Relaxed point defects in C (R-3m)

Each is one defect in a periodic cell, named by the atoms that it adds and removes. Nearby atoms may have rearranged, and its site needn't be the most stable one. Unless it was free, the lattice is the bulk crystal's, which may come from another functional.

Ge in place of one C atom (C59Ge), loosely relaxed in r2SCAN+rVV10:
60
Lattice="-4.5752 -7.9244 0 -9.1504 0 0 -4.5752 -2.6415 -8.1698" pbc="T T T"
C -9.855 -6.5 -7.171
C -8.413 -6.515 -7.173
C -10.589 -5.303 -7.222
C -7.717 -5.308 -7.172
C -8.448 -4.066 -7.175
C -9.853 -4.027 -7.225
C -11.862 -5.264 -6.59
C -10.522 -2.941 -6.596
Ge -12.442 -3.378 -6.539
C -10.311 -7.596 -6.39
C -7.948 -7.6 -6.384
C -6.547 -5.163 -6.38
C -7.728 -3.123 -6.392
C -9.132 -8.287 -5.853
C -6.537 -3.794 -5.852
C -12.201 -6.263 -5.695
C -9.827 -2.144 -5.703
C -11.45 -7.457 -5.625
C -6.803 -7.454 -5.62
C -6.108 -6.227 -5.612
C -8.417 -2.211 -5.62
C -9.131 -8.833 -4.623
C -6.065 -3.523 -4.623
C -12.332 -3.447 -4.63
C -12.92 -6.037 -4.381
C -10.388 -1.636 -4.386
C -11.657 -8.18 -4.339
C -6.597 -8.193 -4.334
C -5.366 -6.042 -4.328
C -7.896 -1.664 -4.336
C -10.371 -8.926 -3.783
C -7.891 -8.915 -3.777
C -5.385 -4.561 -3.778
C -12.888 -4.532 -3.797
C -11.682 -2.413 -3.793
C -6.604 -2.403 -3.782
C -12.218 -7.061 -3.512
C -6.047 -7.079 -3.468
C -9.149 -1.732 -3.51
C -9.843 -8.385 -2.494
C -8.429 -8.402 -2.481
C -12.151 -4.367 -2.514
C -6.099 -4.353 -2.491
C -11.456 -3.137 -2.506
C -6.808 -3.132 -2.495
C -11.747 -6.797 -2.275
C -9.141 -2.284 -2.276
C -6.524 -6.802 -2.237
C -10.548 -7.467 -1.739
C -7.724 -7.48 -1.72
C -11.721 -5.43 -1.743
C -6.538 -5.424 -1.723
C -10.315 -2.983 -1.742
C -7.958 -2.981 -1.742
C -9.834 -6.533 -0.938
C -8.432 -6.537 -0.929
C -10.554 -5.28 -0.944
C -7.708 -5.28 -0.932
C -9.856 -4.068 -0.945
C -8.411 -4.068 -0.942

Ge in place of one C atom (C59Ge, charge -2), relaxed in r2SCAN+rVV10:
60
Lattice="-4.5752 -7.9244 0 -9.1504 0 0 -4.5752 -2.6415 -8.1698" pbc="T T T"
C -9.84 -6.508 -7.174
C -8.404 -6.521 -7.168
C -10.571 -5.312 -7.224
C -7.707 -5.313 -7.17
C -8.435 -4.073 -7.182
C -9.838 -4.039 -7.229
C -11.841 -5.233 -6.581
Ge -12.495 -3.346 -6.598
C -10.539 -2.973 -6.59
C -10.293 -7.608 -6.385
C -7.954 -7.615 -6.375
C -6.537 -5.156 -6.376
C -7.713 -3.129 -6.394
C -9.123 -8.316 -5.866
C -6.517 -3.794 -5.866
C -12.192 -6.254 -5.705
C -9.833 -2.154 -5.715
C -11.445 -7.453 -5.636
C -6.803 -7.449 -5.613
C -6.11 -6.233 -5.608
C -8.42 -2.213 -5.639
C -9.126 -8.925 -4.644
C -6.007 -3.496 -4.644
C -12.563 -3.309 -4.636
C -11.655 -8.182 -4.357
C -12.926 -6.04 -4.398
C -7.893 -1.667 -4.357
C -10.381 -1.623 -4.4
C -6.596 -8.184 -4.327
C -5.368 -6.041 -4.328
C -10.372 -8.937 -3.79
C -7.883 -8.913 -3.768
C -5.387 -4.566 -3.771
C -12.943 -4.498 -3.816
C -11.73 -2.381 -3.811
C -6.604 -2.401 -3.792
C -12.242 -7.069 -3.529
C -6.012 -7.093 -3.46
C -9.148 -1.705 -3.53
C -12.171 -4.346 -2.554
C -9.84 -8.369 -2.515
C -8.429 -8.374 -2.495
C -6.123 -4.36 -2.501
C -11.476 -3.128 -2.546
C -6.825 -3.14 -2.514
C -11.761 -6.787 -2.291
C -9.154 -2.27 -2.291
C -6.523 -6.799 -2.235
C -10.559 -7.453 -1.764
C -11.739 -5.421 -1.778
C -10.326 -2.966 -1.773
C -7.979 -2.974 -1.764
C -7.725 -7.461 -1.717
C -6.553 -5.427 -1.72
C -9.85 -6.517 -0.958
C -10.573 -5.268 -0.977
C -9.875 -4.055 -0.975
C -8.431 -4.057 -0.954
C -8.45 -6.522 -0.934
C -7.728 -5.268 -0.935

Ge in place of one C atom (C59Ge, charge -1, atomic moments summing to 0.5 μB), loosely relaxed in r2SCAN+rVV10:
60
Lattice="-4.5752 -7.9244 0 -9.1504 0 0 -4.5752 -2.6415 -8.1698" pbc="T T T"
C -9.844 -6.509 -7.182
C -8.403 -6.52 -7.176
C -10.571 -5.311 -7.234
C -7.707 -5.311 -7.176
C -8.436 -4.069 -7.186
C -9.838 -4.037 -7.235
C -11.843 -5.232 -6.593
Ge -12.505 -3.34 -6.627
C -10.541 -2.972 -6.598
C -10.305 -7.603 -6.397
C -7.948 -7.606 -6.382
C -6.542 -5.164 -6.378
C -7.72 -3.122 -6.4
C -9.13 -8.299 -5.859
C -6.53 -3.792 -5.86
C -12.192 -6.245 -5.709
C -9.842 -2.158 -5.714
C -6.803 -7.453 -5.62
C -11.447 -7.445 -5.639
C -6.107 -6.23 -5.612
C -8.429 -2.216 -5.637
C -9.134 -8.849 -4.63
C -6.054 -3.514 -4.632
C -12.451 -3.38 -4.646
C -11.66 -8.177 -4.358
C -12.922 -6.03 -4.396
C -7.899 -1.662 -4.358
C -10.393 -1.632 -4.395
C -6.601 -8.187 -4.332
C -5.368 -6.039 -4.33
C -10.377 -8.925 -3.787
C -7.893 -8.914 -3.772
C -5.387 -4.559 -3.773
C -12.924 -4.519 -3.813
C -11.71 -2.392 -3.814
C -6.61 -2.4 -3.789
C -12.221 -7.055 -3.529
C -6.031 -7.085 -3.469
C -9.151 -1.728 -3.528
C -9.846 -8.378 -2.502
C -8.432 -8.384 -2.487
C -12.168 -4.353 -2.542
C -6.115 -4.356 -2.495
C -11.472 -3.128 -2.536
C -6.818 -3.133 -2.503
C -11.753 -6.787 -2.291
C -9.152 -2.278 -2.292
C -6.529 -6.798 -2.242
C -10.557 -7.46 -1.752
C -11.735 -5.417 -1.768
C -10.329 -2.975 -1.765
C -7.972 -2.975 -1.757
C -7.731 -7.464 -1.72
C -6.555 -5.424 -1.725
C -10.573 -5.27 -0.963
C -9.875 -4.057 -0.964
C -8.429 -4.058 -0.952
C -9.85 -6.521 -0.949
C -8.45 -6.524 -0.932
C -7.728 -5.269 -0.936

Ge in place of one C atom (C59Ge, charge +2), relaxed in r2SCAN+rVV10:
60
Lattice="-4.5752 -7.9244 0 -9.1504 0 0 -4.5752 -2.6415 -8.1698" pbc="T T T"
C -9.857 -6.484 -7.261
C -8.409 -6.487 -7.232
C -10.549 -5.263 -7.242
C -7.721 -5.271 -7.221
C -9.842 -4.012 -7.245
C -8.443 -4.023 -7.224
C -10.325 -7.582 -6.464
C -7.962 -7.585 -6.44
C -11.725 -5.118 -6.442
C -6.569 -5.13 -6.387
C -10.564 -3.068 -6.444
C -7.752 -3.098 -6.394
C -9.142 -8.281 -5.941
C -11.737 -3.756 -5.921
C -6.592 -3.778 -5.838
C -11.476 -7.433 -5.705
C -6.819 -7.436 -5.654
C -12.179 -6.197 -5.696
C -9.872 -2.149 -5.662
C -6.119 -6.218 -5.644
C -8.453 -2.176 -5.64
C -9.149 -8.847 -4.704
C -12.185 -3.509 -4.66
C -6.121 -3.526 -4.583
C -11.681 -8.162 -4.416
C -6.622 -8.167 -4.358
C -12.882 -6.008 -4.398
C -5.4 -6.014 -4.361
C -10.402 -1.613 -4.363
C -7.912 -1.629 -4.36
C -10.39 -8.9 -3.872
C -12.879 -4.537 -3.873
C -5.318 -4.544 -3.913
C -7.916 -8.932 -3.834
C -11.689 -2.377 -3.801
C -6.627 -2.345 -3.769
C -12.214 -7.039 -3.567
C -6.06 -7.057 -3.474
C -9.156 -1.701 -3.52
C -9.877 -8.364 -2.582
C -8.464 -8.388 -2.557
C -11.52 -3.095 -2.488
C -12.417 -4.29 -2.397
C -6.751 -2.835 -2.351
C -11.774 -6.778 -2.303
C -9.16 -2.359 -2.34
C -6.517 -6.854 -2.178
Ge -5.352 -4.149 -1.952
C -10.59 -7.486 -1.791
C -7.769 -7.514 -1.753
C -11.765 -5.44 -1.758
C -10.335 -3.038 -1.817
C -7.957 -2.971 -1.759
C -6.447 -5.622 -1.446
C -9.884 -6.572 -0.975
C -8.491 -6.584 -0.961
C -10.591 -5.319 -0.97
C -9.846 -4.12 -0.981
C -7.728 -5.362 -0.88
C -8.42 -4.11 -0.924

Ge in place of one C atom (C59Ge, charge +1, atomic moments summing to 0.6 μB), loosely relaxed in r2SCAN+rVV10:
60
Lattice="-4.5752 -7.9244 0 -9.1504 0 0 -4.5752 -2.6415 -8.1698" pbc="T T T"
C -9.861 -6.481 -7.254
C -8.41 -6.486 -7.223
C -10.556 -5.261 -7.238
C -7.718 -5.271 -7.214
C -9.842 -4.009 -7.238
C -8.444 -4.02 -7.218
C -10.325 -7.577 -6.458
C -11.733 -5.124 -6.45
C -7.962 -7.581 -6.435
C -6.568 -5.127 -6.389
C -10.559 -3.062 -6.443
C -7.752 -3.096 -6.393
C -9.146 -8.286 -5.937
C -11.737 -3.753 -5.932
C -6.586 -3.768 -5.836
C -11.478 -7.433 -5.705
C -6.822 -7.435 -5.651
C -12.182 -6.201 -5.7
C -9.865 -2.142 -5.665
C -6.127 -6.214 -5.639
C -8.454 -2.174 -5.637
C -9.154 -8.856 -4.711
C -12.183 -3.506 -4.677
C -6.118 -3.524 -4.582
C -11.688 -8.166 -4.417
C -6.628 -8.168 -4.356
C -12.9 -6.014 -4.408
C -5.39 -6.019 -4.361
C -10.41 -1.615 -4.366
C -7.923 -1.629 -4.353
C -10.396 -8.908 -3.877
C -12.89 -4.531 -3.893
C -5.313 -4.544 -3.907
C -7.924 -8.934 -3.837
C -11.696 -2.38 -3.808
C -6.635 -2.348 -3.77
C -12.228 -7.046 -3.573
C -6.067 -7.06 -3.467
C -9.169 -1.705 -3.517
C -9.888 -8.363 -2.591
C -8.48 -8.393 -2.563
C -11.534 -3.102 -2.494
C -12.424 -4.296 -2.412
C -6.766 -2.838 -2.351
C -11.787 -6.784 -2.314
C -9.173 -2.363 -2.344
C -6.533 -6.851 -2.181
Ge -5.372 -4.153 -1.98
C -10.603 -7.487 -1.797
C -7.786 -7.516 -1.761
C -11.775 -5.445 -1.761
C -10.35 -3.044 -1.825
C -7.971 -2.983 -1.764
C -6.453 -5.628 -1.422
C -9.894 -6.577 -0.983
C -8.504 -6.59 -0.965
C -10.606 -5.323 -0.98
C -9.856 -4.126 -0.991
C -7.733 -5.369 -0.875
C -8.433 -4.117 -0.93
